Relaxed structures from a DFT study of the reaction O-H* + SiMe3(NMe2) → O-SiMe3* + HNMe2 (first ligand exchange) on α-quartz SiO2(10-10) with 7.6 vicinal silanols per nm²

They can include metastable forms and reference structures, such as a clean host or a free molecule. Learned potentials proposed many of the starting structures, and made any amorphous part.

A slab (C5H35NO70Si31), relaxed in r2SCAN+rVV10 with the first 50 atoms held:
142
Lattice="11.1211 0 0 0.9374 11.7659 0 0 0 27.5" pbc="T T F"
O 2.27 1.44 6
O 9.13 3.794 6
O 4.869 6.147 6
O 11.729 8.5 6
O 7.468 10.853 6
H 9.507 0.821 6.15
H 1.326 1.627 6.058
H 5.245 3.174 6.15
H 8.186 3.98 6.058
H 0.985 5.527 6.15
H 3.925 6.333 6.058
H 7.845 7.88 6.15
H 10.785 8.686 6.058
H 3.584 10.234 6.15
H 6.524 11.04 6.058
O 10.154 1.363 6.607
O 5.893 3.716 6.607
O 1.633 6.069 6.607
O 8.493 8.422 6.607
O 4.232 10.776 6.607
Si 2.844 0.477 7.166
Si 9.704 2.83 7.166
Si 5.443 5.183 7.166
Si 1.182 7.536 7.166
Si 8.042 9.889 7.166
O 4.239 1.069 7.729
O 11.099 3.422 7.729
O 6.838 5.776 7.729
O 2.577 8.129 7.729
O 9.437 10.482 7.729
O 1.736 0.404 8.335
O 8.596 2.757 8.335
O 4.335 5.111 8.335
O 11.195 7.464 8.335
O 6.935 9.817 8.335
O 6.589 1.14 8.897
O 2.328 3.493 8.897
O 9.188 5.846 8.897
O 4.928 8.199 8.897
O 11.788 10.553 8.897
Si 5.005 1.33 9.123
Si 0.744 3.684 9.123
Si 7.604 6.037 9.123
Si 3.343 8.39 9.123
Si 10.203 10.743 9.123
Si 8.002 1.723 9.425
Si 3.741 4.076 9.425
Si 10.601 6.429 9.425
Si 6.34 8.782 9.425
Si 2.079 11.135 9.425
O 9.004 0.481 9.652
O 4.742 2.835 9.652
O 0.487 5.19 9.651
O 7.346 7.544 9.651
O 3.081 9.894 9.654
O 4.455 0.283 10.22
O 11.281 2.625 10.19
O 7.047 4.992 10.227
O 2.8 7.339 10.217
O 9.651 9.698 10.226
O 0.936 0.152 10.816
O 7.784 2.507 10.817
O 3.55 4.862 10.821
O 10.421 7.219 10.816
O 6.143 9.57 10.818
Si 0.557 1.619 11.38
Si 7.473 3.98 11.417
Si 3.272 6.347 11.392
Si 10.081 8.684 11.402
Si 5.795 11.037 11.404
O 1.859 2.216 12.126
O 8.803 4.555 12.121
O 4.634 6.921 12.064
O 11.402 9.264 12.142
O 7.102 11.593 12.181
O 10.408 1.471 12.358
O 8.836 8.541 12.421
O 4.513 10.913 12.38
O 6.234 3.853 12.451
O 2.087 6.288 12.475
O 4.247 2.249 13.239
O 11.201 4.711 13.158
O 6.909 7.001 13.431
O 2.614 9.367 13.431
O 9.448 11.72 13.433
Si 2.681 2.539 13.47
Si 9.612 4.83 13.505
Si 5.326 7.274 13.478
Si 1.024 9.624 13.528
Si 6.922 0.183 13.561
Si 1.494 5.316 13.627
Si 9.97 0.633 13.675
Si 5.667 2.94 13.663
Si 8.388 7.622 13.677
Si 4.074 10.034 13.664
O 2.516 4.091 13.882
O 9.403 6.404 13.914
O 5.125 8.825 13.862
O 11.944 11.175 13.903
O 6.679 1.72 13.969
O 2.148 1.585 14.695
O 9.175 3.893 14.705
O 4.697 6.343 14.675
O 11.574 8.667 14.732
O 7.338 10.959 14.762
H 1.199 1.616 14.908
H 9.733 2.53 14.861
H 5.178 4.705 14.924
H 3.756 6.437 14.888
H 10.625 8.722 14.936
H 2.876 0.044 14.995
O 10.121 1.578 14.965
O 5.519 3.793 15.021
O 1.503 6.153 15.02
H 1.1 7.045 14.984
O 8.525 8.521 15.03
H 8.085 9.399 15.015
O 4.238 10.925 15.006
H 6.396 10.993 14.994
H 8.849 4.475 15.965
H 7.375 6.346 16.219
H 7.859 1.955 16.327
H 9.662 6.71 16.568
H 6.587 4.883 16.832
N 8.691 4.893 16.996
H 10.75 5.37 16.96
C 7.386 5.598 17.011
H 10.843 2.658 17.091
C 9.806 5.847 17.216
C 7.558 2.195 17.348
H 6.528 2.552 17.314
H 7.577 1.269 17.929
H 7.245 6.098 17.97
C 10.483 2.83 18.107
Si 8.725 3.42 18.093
H 9.825 6.178 18.256
H 10.537 1.871 18.63
H 11.158 3.523 18.612
C 8.18 3.996 19.78
H 7.134 4.308 19.79
H 8.788 4.82 20.158
H 8.279 3.17 20.489

A slab (C5H35NO70Si31), relaxed in r2SCAN+rVV10 with the first 50 atoms held:
142
Lattice="11.1211 0 0 0.9374 11.7659 0 0 0 27.5" pbc="T T F"
O 2.27 1.44 6
O 9.13 3.794 6
O 4.869 6.147 6
O 11.729 8.5 6
O 7.468 10.853 6
H 9.507 0.821 6.15
H 1.326 1.627 6.058
H 5.245 3.174 6.15
H 8.186 3.98 6.058
H 0.985 5.527 6.15
H 3.925 6.333 6.058
H 7.845 7.88 6.15
H 10.785 8.686 6.058
H 3.584 10.234 6.15
H 6.524 11.04 6.058
O 10.154 1.363 6.607
O 5.893 3.716 6.607
O 1.633 6.069 6.607
O 8.493 8.422 6.607
O 4.232 10.776 6.607
Si 2.844 0.477 7.166
Si 9.704 2.83 7.166
Si 5.443 5.183 7.166
Si 1.182 7.536 7.166
Si 8.042 9.889 7.166
O 4.239 1.069 7.729
O 11.099 3.422 7.729
O 6.838 5.776 7.729
O 2.577 8.129 7.729
O 9.437 10.482 7.729
O 1.736 0.404 8.335
O 8.596 2.757 8.335
O 4.335 5.111 8.335
O 11.195 7.464 8.335
O 6.935 9.817 8.335
O 6.589 1.14 8.897
O 2.328 3.493 8.897
O 9.188 5.846 8.897
O 4.928 8.199 8.897
O 11.788 10.553 8.897
Si 5.005 1.33 9.123
Si 0.744 3.684 9.123
Si 7.604 6.037 9.123
Si 3.343 8.39 9.123
Si 10.203 10.743 9.123
Si 8.002 1.723 9.425
Si 3.741 4.076 9.425
Si 10.601 6.429 9.425
Si 6.34 8.782 9.425
Si 2.079 11.135 9.425
O 9.005 0.482 9.652
O 4.745 2.836 9.651
O 0.483 5.189 9.652
O 7.343 7.542 9.653
O 3.082 9.895 9.652
O 4.444 0.282 10.214
O 11.308 2.636 10.218
O 7.05 4.989 10.218
O 2.786 7.343 10.219
O 9.649 9.697 10.22
O 0.942 0.155 10.818
O 7.808 2.508 10.818
O 3.538 4.859 10.817
O 10.403 7.216 10.817
O 6.139 9.569 10.817
Si 0.611 1.626 11.402
Si 7.465 3.976 11.4
Si 3.196 6.327 11.401
Si 10.056 8.683 11.404
Si 5.787 11.036 11.399
O 1.94 2.207 12.123
O 8.785 4.55 12.143
O 4.52 6.893 12.142
O 11.37 9.254 12.16
O 7.098 11.614 12.152
O 10.482 1.504 12.416
O 6.202 3.849 12.395
O 1.936 6.2 12.401
O 8.788 8.556 12.395
O 4.516 10.91 12.385
O 4.281 2.301 13.389
O 11.132 4.645 13.4
O 6.872 6.992 13.393
O 2.601 9.358 13.403
O 9.467 11.707 13.351
Si 6.946 0.197 13.518
Si 2.692 2.545 13.514
Si 9.545 4.903 13.523
Si 5.285 7.253 13.516
Si 1.014 9.607 13.537
Si 9.976 0.612 13.671
Si 5.734 2.968 13.673
Si 1.467 5.313 13.675
Si 8.323 7.67 13.67
Si 4.06 10.024 13.663
O 6.769 1.751 13.899
O 2.503 4.099 13.898
O 9.368 6.461 13.889
O 5.106 8.812 13.867
O 11.943 11.16 13.917
O 2.13 1.581 14.702
O 8.976 3.961 14.733
O 4.726 6.315 14.733
O 11.587 8.652 14.747
O 7.347 11.009 14.734
O 10.051 1.498 15.017
H 1.224 1.688 15.026
H 9.629 2.383 15.006
O 5.879 3.877 15.001
H 8.039 4.028 14.978
H 5.439 4.752 15.004
O 1.603 6.208 15.013
H 3.788 6.367 14.978
H 1.168 7.085 15.019
O 8.456 8.562 15.01
H 10.65 8.702 14.996
H 8.028 9.443 15.014
O 4.227 10.889 15.011
H 6.417 11.073 15.004
H 3.741 11.727 15.143
H 4.663 1.204 16.109
H 1.451 10.836 16.827
H 0.44 1.444 17.132
H 5.305 9.895 17.071
C 4.683 1.475 17.166
H 4.283 2.489 17.241
H 2.843 9.905 17.386
H 5.73 1.52 17.48
N 2.075 0.216 17.63
C 2.218 10.77 17.609
H 1.858 2.304 17.754
C 1.26 1.395 17.86
C 5.402 10.312 18.074
Si 3.717 0.253 18.204
H 6.467 10.362 18.318
H 1.694 10.581 18.561
H 4.942 9.614 18.777
H 0.8 1.409 18.861
C 3.802 0.82 19.99
H 3.387 1.823 20.114
H 4.836 0.849 20.345
H 3.245 0.149 20.648

A slab (C5H35NO70Si31), relaxed in r2SCAN+rVV10 with the first 50 atoms held:
142
Lattice="11.1211 0 0 0.9374 11.7659 0 0 0 27.5" pbc="T T F"
O 2.27 1.44 6
O 9.13 3.794 6
O 4.869 6.147 6
O 11.729 8.5 6
O 7.468 10.853 6
H 9.507 0.821 6.15
H 1.326 1.627 6.058
H 5.245 3.174 6.15
H 8.186 3.98 6.058
H 0.985 5.527 6.15
H 3.925 6.333 6.058
H 7.845 7.88 6.15
H 10.785 8.686 6.058
H 3.584 10.234 6.15
H 6.524 11.04 6.058
O 10.154 1.363 6.607
O 5.893 3.716 6.607
O 1.633 6.069 6.607
O 8.493 8.422 6.607
O 4.232 10.776 6.607
Si 2.844 0.477 7.166
Si 9.704 2.83 7.166
Si 5.443 5.183 7.166
Si 1.182 7.536 7.166
Si 8.042 9.889 7.166
O 4.239 1.069 7.729
O 11.099 3.422 7.729
O 6.838 5.776 7.729
O 2.577 8.129 7.729
O 9.437 10.482 7.729
O 1.736 0.404 8.335
O 8.596 2.757 8.335
O 4.335 5.111 8.335
O 11.195 7.464 8.335
O 6.935 9.817 8.335
O 6.589 1.14 8.897
O 2.328 3.493 8.897
O 9.188 5.846 8.897
O 4.928 8.199 8.897
O 11.788 10.553 8.897
Si 5.005 1.33 9.123
Si 0.744 3.684 9.123
Si 7.604 6.037 9.123
Si 3.343 8.39 9.123
Si 10.203 10.743 9.123
Si 8.002 1.723 9.425
Si 3.741 4.076 9.425
Si 10.601 6.429 9.425
Si 6.34 8.782 9.425
Si 2.079 11.135 9.425
O 9.004 0.482 9.651
O 4.747 2.837 9.652
O 0.482 5.189 9.65
O 7.345 7.542 9.65
O 3.082 9.895 9.652
O 4.439 0.279 10.207
O 11.324 2.641 10.233
O 7.048 4.993 10.223
O 2.781 7.343 10.21
O 9.664 9.7 10.23
O 0.939 0.155 10.817
O 7.802 2.511 10.816
O 3.508 4.854 10.814
O 10.406 7.216 10.818
O 6.148 9.568 10.816
Si 0.606 1.62 11.417
Si 7.442 3.973 11.408
Si 3.169 6.323 11.392
Si 10.075 8.683 11.411
Si 5.783 11.034 11.393
O 4.5 6.858 12.139
O 7.094 11.625 12.14
O 1.916 2.17 12.189
O 8.753 4.546 12.172
O 11.397 9.244 12.169
O 10.446 1.491 12.398
O 6.164 3.832 12.387
O 1.886 6.249 12.37
O 8.808 8.56 12.403
O 4.513 10.893 12.371
O 11.123 4.646 13.402
O 6.877 6.965 13.351
O 9.445 11.698 13.383
Si 6.921 0.2 13.519
O 4.249 2.298 13.473
Si 9.536 4.905 13.537
Si 5.291 7.232 13.49
O 2.614 9.377 13.492
Si 2.657 2.575 13.573
Si 1.454 5.341 13.644
Si 1.022 9.62 13.552
Si 9.955 0.614 13.668
Si 5.711 2.965 13.684
Si 8.312 7.664 13.659
Si 4.095 10.035 13.679
O 2.546 4.174 13.805
O 5.124 8.791 13.819
O 6.762 1.758 13.893
O 9.366 6.466 13.903
O 11.929 11.171 13.92
O 4.748 6.318 14.738
O 7.278 11.025 14.724
O 2.03 1.785 14.834
O 8.975 3.971 14.758
O 11.566 8.677 14.766
H 3.798 6.33 14.939
O 4.351 10.977 14.941
H 6.318 11.076 14.909
O 10.052 1.511 15.01
H 1.071 1.781 14.968
H 9.627 2.394 15.002
O 5.903 3.879 15.008
H 8.028 4.012 14.973
H 5.465 4.756 15.012
O 1.589 6.229 14.991
H 1.143 7.101 15.001
O 8.392 8.563 15
H 10.619 8.715 14.972
H 7.964 9.445 14.982
H 3.89 10.914 15.877
H 4.364 1.131 16.429
H 2.062 9.267 16.738
H 6.027 9.51 16.734
H 1.52 11.603 16.728
H 3.677 8.717 17.21
N 3.375 10.801 17.327
H 1.723 1.014 17.378
C 2.881 9.426 17.445
C 1.345 -0.001 17.495
C 4.526 1.067 17.508
H 5.593 1.207 17.697
C 6.08 9.809 17.783
H 4.001 1.906 17.967
H 7.108 10.125 17.979
Si 4.889 11.191 18.178
H 5.889 8.921 18.389
H 2.502 9.204 18.451
H 1.804 11.672 18.479
C 4.599 11.291 20.021
H 2.952 0.315 20.274
H 4.215 10.35 20.423
H 5.533 11.512 20.543

A slab (C5H35NO70Si31), relaxed in r2SCAN+rVV10 with the first 50 atoms held:
142
Lattice="11.1211 0 0 0.9374 11.7659 0 0 0 27.5" pbc="T T F"
O 2.27 1.44 6
O 9.13 3.794 6
O 4.869 6.147 6
O 11.729 8.5 6
O 7.468 10.853 6
H 1.326 1.627 6.058
H 8.186 3.98 6.058
H 3.925 6.333 6.058
H 10.785 8.686 6.058
H 6.524 11.04 6.058
H 9.506 0.821 6.15
H 5.246 3.174 6.15
H 0.985 5.527 6.15
H 7.845 7.88 6.15
H 3.584 10.234 6.15
O 10.154 1.363 6.607
O 5.894 3.716 6.607
O 1.632 6.069 6.607
O 8.493 8.422 6.607
O 4.232 10.776 6.607
Si 2.844 0.477 7.166
Si 9.704 2.83 7.166
Si 5.443 5.183 7.166
Si 1.182 7.536 7.166
Si 8.042 9.89 7.166
O 4.239 1.069 7.729
O 11.099 3.422 7.729
O 6.838 5.776 7.729
O 2.577 8.129 7.729
O 9.437 10.482 7.729
O 1.736 0.404 8.334
O 8.596 2.757 8.334
O 4.335 5.11 8.334
O 11.196 7.464 8.334
O 6.935 9.817 8.334
O 6.589 1.14 8.897
O 2.328 3.493 8.897
O 9.188 5.846 8.897
O 4.928 8.199 8.897
O 11.788 10.552 8.897
Si 5.005 1.33 9.123
Si 0.744 3.684 9.123
Si 7.604 6.037 9.123
Si 3.343 8.39 9.123
Si 10.203 10.743 9.123
Si 8.002 1.723 9.425
Si 3.741 4.076 9.425
Si 10.601 6.429 9.425
Si 6.34 8.782 9.425
Si 2.079 11.135 9.425
O 9.004 0.482 9.651
O 4.746 2.836 9.653
O 0.484 5.19 9.65
O 7.342 7.541 9.655
O 3.082 9.894 9.652
O 4.42 0.275 10.197
O 11.318 2.64 10.232
O 7.06 4.985 10.214
O 2.79 7.345 10.226
O 9.647 9.695 10.215
O 0.935 0.155 10.818
O 7.815 2.507 10.82
O 3.552 4.864 10.816
O 10.402 7.218 10.817
O 6.129 9.564 10.816
Si 0.633 1.629 11.417
Si 7.517 3.988 11.391
Si 3.208 6.328 11.405
Si 10.052 8.684 11.401
Si 5.762 11.033 11.384
O 1.981 2.197 12.109
O 8.863 4.559 12.092
O 4.528 6.903 12.149
O 7.072 11.63 12.114
O 11.36 9.251 12.167
O 6.292 3.907 12.43
O 1.956 6.188 12.415
O 8.776 8.559 12.382
O 4.506 10.894 12.384
O 10.529 1.515 12.464
O 9.472 11.664 13.201
O 4.338 2.343 13.288
O 11.159 4.642 13.431
O 6.875 7.009 13.411
O 2.586 9.35 13.394
Si 6.971 0.187 13.45
Si 2.738 2.52 13.504
Si 9.573 4.909 13.5
Si 5.287 7.258 13.528
Si 1.001 9.597 13.547
Si 5.782 2.967 13.642
Si 9.945 0.588 13.659
Si 1.503 5.29 13.687
Si 8.334 7.674 13.664
Si 4.04 10.022 13.67
O 6.806 1.739 13.86
O 2.538 4.078 13.915
O 9.381 6.465 13.867
O 5.08 8.809 13.908
O 11.897 11.135 13.962
O 2.197 1.56 14.669
O 8.95 3.98 14.696
O 4.741 6.295 14.736
O 11.594 8.612 14.747
O 7.388 11.001 14.682
H 2.81 0.082 14.901
H 9.428 2.335 14.943
H 8.008 4.072 14.918
O 9.775 1.425 15.021
O 5.893 3.832 15.012
H 5.462 4.712 15.006
O 1.645 6.188 15.031
H 3.804 6.355 14.982
H 1.207 7.067 15.021
O 8.49 8.564 15.005
H 10.656 8.654 14.993
H 8.077 9.454 14.992
O 4.147 10.939 14.991
H 6.463 11.077 14.959
H 2.006 1.91 15.695
H 4.661 1.49 16.12
H 3.511 4.469 16.392
H 10.969 2.922 16.536
H 1.109 4.148 16.749
H 0.308 0.623 16.784
N 1.723 2.151 17.076
C 0.706 3.215 17.141
C 4.551 1.352 17.197
H 1.882 0.066 17.374
H 4.303 0.305 17.379
C 1.133 0.855 17.461
C 3.68 4.29 17.456
H 5.524 1.554 17.65
H 4.731 4.501 17.663
Si 3.277 2.526 17.881
H 3.071 5.003 18.015
H 0.361 3.383 18.169
H 0.752 0.876 18.488
C 3.095 2.301 19.725
H 2.905 1.26 19.994
H 2.281 2.908 20.129
H 4.013 2.608 20.233

A slab (C3H28O70Si31), relaxed in r2SCAN+rVV10 with the first 50 atoms held:
132
Lattice="11.1211 0 0 0.9374 11.7659 0 0 0 27.5" pbc="T T F"
O 2.27 1.44 6
O 9.13 3.794 6
O 4.869 6.147 6
O 11.729 8.5 6
O 7.468 10.853 6
H 9.507 0.821 6.15
H 1.326 1.627 6.058
H 5.245 3.174 6.15
H 8.186 3.98 6.058
H 0.985 5.527 6.15
H 3.925 6.333 6.058
H 7.845 7.88 6.15
H 10.785 8.686 6.058
H 3.584 10.234 6.15
H 6.524 11.04 6.058
O 10.154 1.363 6.607
O 5.893 3.716 6.607
O 1.633 6.069 6.607
O 8.493 8.422 6.607
O 4.232 10.776 6.607
Si 2.844 0.477 7.166
Si 9.704 2.83 7.166
Si 5.443 5.183 7.166
Si 1.182 7.536 7.166
Si 8.042 9.889 7.166
O 4.239 1.069 7.729
O 11.099 3.422 7.729
O 6.838 5.776 7.729
O 2.577 8.129 7.729
O 9.437 10.482 7.729
O 1.736 0.404 8.335
O 8.596 2.757 8.335
O 4.335 5.111 8.335
O 11.195 7.464 8.335
O 6.935 9.817 8.335
O 6.589 1.14 8.897
O 2.328 3.493 8.897
O 9.188 5.846 8.897
O 4.928 8.199 8.897
O 11.788 10.553 8.897
Si 5.005 1.33 9.123
Si 0.744 3.684 9.123
Si 7.604 6.037 9.123
Si 3.343 8.39 9.123
Si 10.203 10.743 9.123
Si 8.002 1.723 9.425
Si 3.741 4.076 9.425
Si 10.601 6.429 9.425
Si 6.34 8.782 9.425
Si 2.079 11.135 9.425
O 4.745 2.837 9.649
O 7.343 7.543 9.648
O 9.004 0.482 9.653
O 0.485 5.189 9.655
O 3.081 9.894 9.653
O 4.449 0.284 10.217
O 11.276 2.628 10.19
O 2.794 7.342 10.218
O 9.648 9.695 10.217
O 7.085 5.004 10.255
O 0.936 0.153 10.815
O 7.791 2.51 10.818
O 3.547 4.861 10.818
O 10.4 7.21 10.818
O 6.139 9.572 10.816
Si 0.545 1.616 11.378
Si 7.457 3.968 11.439
Si 3.226 6.335 11.398
Si 10.048 8.676 11.398
Si 5.783 11.036 11.404
O 1.827 2.223 12.145
O 4.559 6.908 12.121
O 8.767 4.482 12.243
O 11.362 9.243 12.157
O 7.086 11.602 12.18
O 10.379 1.455 12.335
O 6.18 3.854 12.42
O 1.98 6.227 12.413
O 8.773 8.547 12.377
O 4.497 10.908 12.372
O 4.223 2.235 13.247
O 11.152 4.685 13.358
O 6.872 7.009 13.438
O 2.596 9.356 13.409
O 9.421 11.721 13.444
Si 2.66 2.538 13.486
Si 5.284 7.272 13.519
Si 1.008 9.602 13.53
Si 6.894 0.208 13.564
Si 9.955 0.603 13.644
Si 9.564 4.907 13.579
Si 5.633 2.953 13.654
Si 1.489 5.321 13.663
Si 8.33 7.681 13.674
Si 4.052 10.035 13.661
O 6.685 1.758 13.936
O 2.513 4.095 13.881
O 9.382 6.479 13.898
O 5.103 8.832 13.87
O 11.929 11.16 13.885
O 2.124 1.593 14.71
O 4.671 6.352 14.723
O 11.578 8.659 14.748
O 9.046 4.032 14.841
O 7.289 11.012 14.772
O 10.155 1.547 14.944
H 1.184 1.642 14.949
H 9.729 2.428 14.896
H 2.833 0.046 14.999
O 5.51 3.804 15.006
H 5.157 4.714 14.958
O 1.613 6.214 15.01
H 3.734 6.447 14.962
H 1.176 7.091 15.004
O 8.502 8.608 14.989
H 10.636 8.71 14.98
H 8.041 9.474 15.005
O 4.201 10.931 14.997
H 6.349 11.051 15.015
H 6.884 5.782 16.267
Si 8.824 4.266 16.509
H 8.36 6.713 16.572
H 6.985 2.638 16.667
H 11.088 5.254 16.805
C 7.825 5.796 16.82
H 8.542 1.848 16.981
C 7.958 2.755 17.144
H 11.115 3.508 17.059
C 10.532 4.416 17.232
H 7.575 5.839 17.884
H 7.796 2.859 18.22
H 10.48 4.568 18.313

A slab (C3H28O70Si31), relaxed in r2SCAN+rVV10 with the first 50 atoms held:
132
Lattice="11.1211 0 0 0.9374 11.7659 0 0 0 27.5" pbc="T T F"
O 2.27 1.44 6
O 9.13 3.794 6
O 4.869 6.147 6
O 11.729 8.5 6
O 7.468 10.853 6
H 9.507 0.821 6.15
H 1.326 1.627 6.058
H 5.245 3.174 6.15
H 8.186 3.98 6.058
H 0.985 5.527 6.15
H 3.925 6.333 6.058
H 7.845 7.88 6.15
H 10.785 8.686 6.058
H 3.584 10.234 6.15
H 6.524 11.04 6.058
O 10.154 1.363 6.607
O 5.893 3.716 6.607
O 1.633 6.069 6.607
O 8.493 8.422 6.607
O 4.232 10.776 6.607
Si 2.844 0.477 7.166
Si 9.704 2.83 7.166
Si 5.443 5.183 7.166
Si 1.182 7.536 7.166
Si 8.042 9.889 7.166
O 4.239 1.069 7.729
O 11.099 3.422 7.729
O 6.838 5.776 7.729
O 2.577 8.129 7.729
O 9.437 10.482 7.729
O 1.736 0.404 8.335
O 8.596 2.757 8.335
O 4.335 5.111 8.335
O 11.195 7.464 8.335
O 6.935 9.817 8.335
O 6.589 1.14 8.897
O 2.328 3.493 8.897
O 9.188 5.846 8.897
O 4.928 8.199 8.897
O 11.788 10.553 8.897
Si 5.005 1.33 9.123
Si 0.744 3.684 9.123
Si 7.604 6.037 9.123
Si 3.343 8.39 9.123
Si 10.203 10.743 9.123
Si 8.002 1.723 9.425
Si 3.741 4.076 9.425
Si 10.601 6.429 9.425
Si 6.34 8.782 9.425
Si 2.079 11.135 9.425
O 4.745 2.837 9.649
O 7.344 7.543 9.647
O 9.004 0.482 9.652
O 0.485 5.188 9.654
O 3.082 9.895 9.652
O 4.45 0.284 10.217
O 11.275 2.627 10.19
O 2.791 7.341 10.216
O 9.646 9.695 10.216
O 7.086 5.004 10.255
O 0.937 0.152 10.815
O 7.792 2.51 10.818
O 3.548 4.862 10.818
O 10.4 7.211 10.818
O 6.14 9.572 10.816
Si 0.548 1.616 11.378
Si 7.46 3.969 11.44
Si 3.223 6.335 11.398
Si 10.047 8.677 11.398
Si 5.787 11.037 11.404
O 1.833 2.223 12.139
O 4.553 6.911 12.123
O 8.771 4.482 12.243
O 11.362 9.245 12.154
O 7.093 11.603 12.175
O 10.384 1.457 12.338
O 6.183 3.856 12.421
O 1.974 6.225 12.409
O 8.774 8.548 12.379
O 4.505 10.911 12.377
O 4.228 2.233 13.244
O 11.152 4.686 13.368
O 6.87 7.008 13.431
O 2.599 9.355 13.397
O 9.425 11.72 13.441
Si 2.664 2.537 13.482
Si 5.282 7.271 13.519
Si 1.012 9.601 13.525
Si 6.898 0.209 13.56
Si 9.959 0.602 13.645
Si 9.563 4.908 13.582
Si 5.637 2.953 13.653
Si 1.492 5.32 13.664
Si 8.327 7.681 13.674
Si 4.052 10.034 13.661
O 6.691 1.759 13.932
O 2.517 4.094 13.876
O 9.379 6.479 13.9
O 5.103 8.831 13.875
O 11.933 11.158 13.885
O 2.126 1.592 14.705
O 4.672 6.348 14.722
O 11.586 8.655 14.743
O 9.042 4.031 14.841
O 7.291 11.014 14.768
O 10.156 1.545 14.946
H 1.187 1.645 14.947
H 9.73 2.425 14.898
H 2.824 0.045 14.998
O 5.51 3.802 15.006
H 5.158 4.712 14.958
O 1.628 6.214 15.009
H 3.734 6.441 14.961
H 1.19 7.091 15.005
O 8.491 8.606 14.991
H 10.646 8.708 14.98
H 8.033 9.473 15.004
O 4.19 10.929 14.999
H 6.353 11.059 15.015
H 6.889 5.794 16.242
Si 8.815 4.264 16.508
H 8.362 6.712 16.59
H 6.957 2.661 16.688
H 11.071 5.26 16.82
C 7.817 5.796 16.815
H 8.509 1.841 16.946
H 11.109 3.51 17.048
C 7.945 2.754 17.14
C 10.521 4.413 17.235
H 7.542 5.829 17.874
H 7.813 2.841 18.222
H 10.468 4.55 18.318

A slab (C3H28O70Si31), relaxed in r2SCAN+rVV10 with the first 50 atoms held:
132
Lattice="11.1211 0 0 0.9374 11.7659 0 0 0 27.5" pbc="T T F"
O 2.27 1.44 6
O 9.13 3.794 6
O 4.869 6.147 6
O 11.729 8.5 6
O 7.468 10.853 6
H 9.507 0.821 6.15
H 1.326 1.627 6.058
H 5.245 3.174 6.15
H 8.186 3.98 6.058
H 0.985 5.527 6.15
H 3.925 6.333 6.058
H 7.845 7.88 6.15
H 10.785 8.686 6.058
H 3.584 10.234 6.15
H 6.524 11.04 6.058
O 10.154 1.363 6.607
O 5.893 3.716 6.607
O 1.633 6.069 6.607
O 8.493 8.422 6.607
O 4.232 10.776 6.607
Si 2.844 0.477 7.166
Si 9.704 2.83 7.166
Si 5.443 5.183 7.166
Si 1.182 7.536 7.166
Si 8.042 9.889 7.166
O 4.239 1.069 7.729
O 11.099 3.422 7.729
O 6.838 5.776 7.729
O 2.577 8.129 7.729
O 9.437 10.482 7.729
O 1.736 0.404 8.335
O 8.596 2.757 8.335
O 4.335 5.111 8.335
O 11.195 7.464 8.335
O 6.935 9.817 8.335
O 6.589 1.14 8.897
O 2.328 3.493 8.897
O 9.188 5.846 8.897
O 4.928 8.199 8.897
O 11.788 10.553 8.897
Si 5.005 1.33 9.123
Si 0.744 3.684 9.123
Si 7.604 6.037 9.123
Si 3.343 8.39 9.123
Si 10.203 10.743 9.123
Si 8.002 1.723 9.425
Si 3.741 4.076 9.425
Si 10.601 6.429 9.425
Si 6.34 8.782 9.425
Si 2.079 11.135 9.425
O 4.747 2.836 9.649
O 9.005 0.482 9.651
O 0.485 5.19 9.651
O 7.341 7.541 9.656
O 3.082 9.895 9.654
O 4.439 0.282 10.22
O 11.317 2.634 10.222
O 7.069 4.986 10.22
O 2.799 7.344 10.223
O 9.631 9.69 10.204
O 0.939 0.152 10.821
O 7.815 2.505 10.821
O 3.556 4.865 10.816
O 10.39 7.213 10.815
O 6.113 9.563 10.819
Si 0.687 1.645 11.402
Si 7.543 3.992 11.394
Si 3.224 6.332 11.401
Si 10.049 8.684 11.388
Si 5.82 11.043 11.4
O 2.078 2.208 12.006
O 8.907 4.548 12.07
O 4.556 6.892 12.138
O 11.376 9.255 12.112
O 7.183 11.606 12.059
O 1.97 6.222 12.408
O 8.799 8.564 12.403
O 10.645 1.578 12.516
O 6.342 3.922 12.463
O 4.625 10.942 12.49
O 9.59 11.697 13.095
O 4.404 2.299 13.242
O 2.634 9.31 13.249
Si 7.093 0.194 13.38
Si 2.809 2.532 13.418
O 11.211 4.632 13.395
O 6.905 6.986 13.403
Si 9.625 4.883 13.48
Si 5.316 7.216 13.524
Si 1.057 9.582 13.467
Si 5.829 2.943 13.644
Si 10.044 0.593 13.653
Si 1.551 5.279 13.66
Si 8.365 7.645 13.667
Si 4.06 9.972 13.652
O 6.869 1.721 13.836
O 2.619 4.087 13.807
O 9.414 6.438 13.854
O 5.098 8.769 13.921
O 11.995 11.121 13.899
O 2.182 1.67 14.62
O 7.545 10.991 14.619
H 2.396 0.725 14.696
O 9.031 3.935 14.67
O 4.774 6.248 14.725
O 11.681 8.604 14.687
H 8.103 4.028 14.934
H 9.571 2.278 15.029
O 5.891 3.76 15.04
H 5.465 4.64 15.042
O 1.709 6.152 15.017
H 3.832 6.28 14.962
H 1.274 7.028 15.003
O 8.511 8.522 15.018
H 10.752 8.648 14.962
H 8.142 9.428 14.978
O 3.922 10.85 15.001
O 9.823 1.337 15.053
H 6.94 11.377 15.259
H 2.645 8.424 16.451
H 4.388 8.176 16.654
Si 3.814 10.593 16.661
H 1.477 11.369 16.753
C 3.537 8.782 16.971
H 4.75 0.405 17.055
H 1.642 0.923 17.106
H 6.259 10.477 17.085
C 2.404 11.625 17.271
C 5.445 11.151 17.369
H 3.382 8.602 18.038
H 2.248 11.465 18.341
H 5.415 11.158 18.461
